Relaxed crystal structures

TiAlSi (Fdd2), relaxed in r2SCAN:
{"group": "Fdd2", "cell": {"a": 4.923, "b": 8.849, "c": 8.364}, "sites": [["Ti", "8a", 0, 0, 0], ["Al", "8a", 0, 0, 0.3385], ["Si", "8a", 0, 0, 0.6727]]}

CrAlSi (Fdd2), relaxed in r2SCAN:
{"group": "Fdd2", "cell": {"a": 4.579, "b": 8.449, "c": 7.883}, "sites": [["Cr", "8a", 0, 0, 0], ["Al", "8a", 0, 0, 0.3338], ["Si", "8a", 0, 0, 0.672]]}

Ti4Al3Si (P4/mmm), relaxed in r2SCAN:
{"group": "P4/mmm", "cell": {"a": 5.572, "c": 3.997}, "sites": [["Si", "1a", 0, 0, 0], ["Al", "1c", 0.5, 0.5, 0], ["Al", "2f", 0, 0.5, 0], ["Ti", "4k", 0.247, 0.247, 0.5]]}

Ti5Al4Si (P4/m), relaxed in r2SCAN:
{"group": "P4/m", "cell": {"a": 6.243, "c": 4.009}, "sites": [["Si", "1a", 0, 0, 0], ["Al", "4j", 0.4004, 0.2001, 0], ["Ti", "1d", 0.5, 0.5, 0.5], ["Ti", "4k", 0.0971, 0.2959, 0.5]]}

Ti4Al3Si (Pmma), relaxed in r2SCAN:
{"group": "Pmma", "cell": {"a": 3.977, "b": 3.986, "c": 15.691}, "sites": [["Ti", "2e", 0.25, 0, 0.0565], ["Ti", "2e", 0.25, 0, 0.8222], ["Ti", "2e", 0.25, 0, 0.3075], ["Ti", "2e", 0.25, 0, 0.5638], ["Si", "2f", 0.25, 0.5, 0.9372], ["Al", "2f", 0.25, 0.5, 0.1837], ["Al", "2f", 0.25, 0.5, 0.6911], ["Al", "2f", 0.25, 0.5, 0.4359]]}

Ti4Al3Si (I4/mmm), relaxed in r2SCAN:
{"group": "I4/mmm", "cell": {"a": 5.566, "c": 8.006}, "sites": [["Si", "2a", 0, 0, 0], ["Al", "2b", 0, 0, 0.5], ["Al", "4c", 0, 0.5, 0], ["Ti", "8f", 0.25, 0.25, 0.25]]}

Ti4Al3Si (P4/mmm), relaxed in r2SCAN:
{"group": "P4/mmm", "cell": {"a": 2.79, "c": 16.019}, "sites": [["Si", "1a", 0, 0, 0], ["Ti", "2h", 0.5, 0.5, 0.1135], ["Al", "2g", 0, 0, 0.2449], ["Ti", "2h", 0.5, 0.5, 0.374], ["Al", "1b", 0, 0, 0.5]]}
